Relaxed surfaces of Mg2TiO4 (Imma)

Miller indices refer to the conventional cell with roughly a = 6.0 Å, b = 6.0 Å, c = 8.5 Å. A slab's termination, or an adsorbate's site, needn't be the most stable one. Unless it was free, the lattice is the bulk crystal's, which may come from another functional.

A (001) slab (12 Mg, 24 O and 6 Ti atoms), relaxed in r2SCAN with the first 14 atoms held:
42
Lattice="5.9321 0 0 0 5.9702 0 0 0 26.2588" pbc="T T F"
Mg 2.966 1.493 11.581
O 0 3.073 12.352
O 0 5.882 12.352
Mg 1.483 4.478 12.545
Mg 4.449 4.478 12.545
O 2.966 3.073 12.738
O 2.966 5.882 12.738
Mg 0 1.493 13.509
O 1.633 4.478 14.643
O 4.299 4.478 14.643
Ti 2.966 0 14.66
O 1.633 1.493 14.678
O 4.299 1.493 14.678
Ti 2.966 2.985 14.66
O 2.967 0.002 8.109
O 2.967 2.983 8.109
Mg 1.6 1.493 8.356
Mg 4.332 1.493 8.356
Mg 1.613 4.478 8.399
Mg 4.322 4.478 8.396
O 0.001 0.003 8.458
O 0.001 2.982 8.458
O 1.327 1.493 10.405
O 4.606 1.493 10.405
O 1.283 4.478 10.427
O 4.65 4.478 10.427
Ti 0 2.987 10.463
Ti 0 5.969 10.463
Mg 0 4.478 15.748
O 2.966 0.058 16.587
O 2.966 2.927 16.587
Mg 1.539 1.493 16.791
Mg 4.393 1.493 16.791
O 0 0.099 16.879
O 0 2.886 16.879
Mg 2.966 4.478 17.897
Ti 0 0.005 18.702
Ti 0 2.98 18.702
O 1.234 1.493 18.854
O 4.699 1.493 18.854
O 1.257 4.478 18.906
O 4.676 4.478 18.907

A (110) slab (24 Mg, 48 O and 12 Ti atoms), relaxed in r2SCAN:
84
Lattice="8.4163 0 0 0 8.4614 0 0 0 27.3242" pbc="T T F"
Mg 2.451 6.033 8.148
O 4.115 1.814 8.229
O 0.28 6.069 8.192
O 4.339 6.55 8.274
Mg 2.125 2.001 8.415
O 0.199 2.42 8.391
O 6.529 4.351 8.406
Mg 6.372 6.324 8.409
O 2.286 8.291 8.393
O 2.157 4.127 8.538
Ti 4.15 0.019 8.589
Ti 8.33 4.193 8.596
O 6.176 8.369 8.573
Mg 5.312 3.048 9.256
Mg 0.909 7.409 9.531
Ti 6.397 0.043 10.375
Ti 2.294 4.13 10.418
O 2.258 6.142 10.376
O 6.352 6.528 10.432
O 6.378 1.941 10.542
Mg 0.037 2.124 10.518
O 2.091 2.241 10.45
O 0.164 4.197 10.461
Mg 4.344 6.283 10.511
O 4.335 8.41 10.452
O 8.314 0.092 10.645
O 4.19 4.193 10.589
Mg 3.213 1.138 11.606
Mg 7.403 5.362 11.582
O 2.285 4.253 12.48
O 4.202 6.144 12.521
Mg 2.15 6.347 12.516
O 6.458 0.028 12.556
O 8.391 1.93 12.565
Mg 6.329 2.112 12.598
O 0.133 6.552 12.632
Ti 8.351 0.007 12.68
O 4.309 2.299 12.718
Ti 4.22 4.212 12.695
O 6.264 4.198 12.721
O 2.064 8.437 12.718
Mg 1.135 3.077 13.651
Mg 5.298 7.307 13.674
O 4.37 4.207 14.606
Ti 6.499 4.238 14.644
O 2.124 6.53 14.606
O 0.17 8.428 14.603
Ti 2.213 8.443 14.63
O 6.3 2.321 14.692
Mg 0.105 6.343 14.726
O 4.149 0.022 14.844
O 2.232 1.913 14.803
Mg 4.283 2.116 14.808
O 8.392 4.259 14.768
O 6.459 6.16 14.76
Mg 7.447 1.132 15.742
Mg 3.221 5.369 15.718
O 6.535 4.322 16.679
O 2.244 8.423 16.735
Mg 2.089 2.052 16.814
O 0.056 6.171 16.782
Mg 6.396 6.354 16.806
O 4.175 1.911 16.949
O 0.082 2.297 16.892
O 2.099 4.179 16.873
Ti 0.037 4.274 16.949
O 4.342 6.472 16.874
Ti 4.14 8.36 16.906
O 6.269 8.427 16.863
Mg 5.524 3.178 17.793
Mg 1.121 7.278 18.068
Ti 2.284 4.25 18.736
Ti 6.52 8.424 18.728
O 0.257 4.138 18.751
O 4.276 8.358 18.786
O 8.321 0.12 18.918
Mg 0.061 2.093 18.915
O 4.148 4.061 18.931
Mg 4.308 6.232 18.909
O 6.234 6.651 18.934
O 6.153 1.838 19.132
O 2.095 2.319 19.05
O 2.318 6.044 19.095
Mg 3.982 1.803 19.176

A (211) slab (20 Mg, 40 O and 10 Ti atoms), relaxed in r2SCAN with the first 25 atoms held:
70
Lattice="5.9672 0 0 2.9548 9.9078 0 0 0 27.3441" pbc="T T F"
O 5.908 2.696 11.37
Ti 4.512 1.356 11.88
O 3.115 0.017 12.391
O 5.831 0.063 12.419
O 4.598 4.77 12.534
O 7.427 4.926 12.647
Mg 4.568 6.702 12.859
Mg 3.022 3.609 13.147
Ti 6.005 3.609 13.147
Mg 7.483 8.563 13.147
Mg 1.475 0.517 13.436
O 4.583 2.293 13.647
O 1.445 2.448 13.76
O 2.928 7.201 13.904
O 6.18 7.155 13.876
Ti 7.499 5.862 14.415
O 6.102 4.523 14.925
O 2.85 4.568 14.953
O 7.585 9.276 15.069
O 4.447 9.431 15.182
Mg 4.6 1.3 15.393
Mg 1.547 3.161 15.682
Ti 3.025 8.115 15.682
Mg 6.008 8.115 15.682
Mg 4.461 5.022 15.971
O 6.606 9.746 7.289
O 7.524 5.76 7.485
O 4.376 5.771 7.691
Mg 7.481 7.904 7.757
Mg 5.939 4.508 8.119
Mg 4.866 9.322 8.053
Ti 2.781 4.629 8.223
Mg 4.106 1.333 8.414
O 4.33 3.277 8.479
O 1.538 3.301 8.598
O 3.278 8.185 8.618
O 5.935 7.911 8.995
Ti 4.496 6.708 9.24
O 1.744 0.323 9.825
O 3.022 5.434 9.913
O 5.743 5.406 9.94
O 4.486 0.442 10.144
Mg 1.554 2.241 10.28
Mg 3.021 9.073 10.525
Mg 4.472 4.017 10.597
Ti 5.958 8.945 10.7
Mg 7.344 5.928 10.925
O 4.52 7.781 11.159
O 7.416 7.866 11.226
O 3.179 2.646 11.325
O 7.549 6.794 16.185
O 4.441 6.944 16.283
O 2.959 1.749 16.429
O 6.2 1.729 16.384
Ti 1.629 0.532 16.963
O 3.144 8.998 17.472
O 5.835 9.016 17.559
O 1.579 3.875 17.692
O 4.45 4.061 17.708
Mg 7.358 5.811 17.974
Mg 5.99 2.667 18.119
Mg 4.522 7.661 18.162
Mg 7.485 9.704 18.211
Ti 2.999 2.678 18.534
O 1.607 1.419 18.674
O 4.477 1.588 18.791
O 3.037 6.441 18.853
O 5.723 6.202 19.04
Ti 4.21 5.167 19.195
O 3.328 3.764 20.006
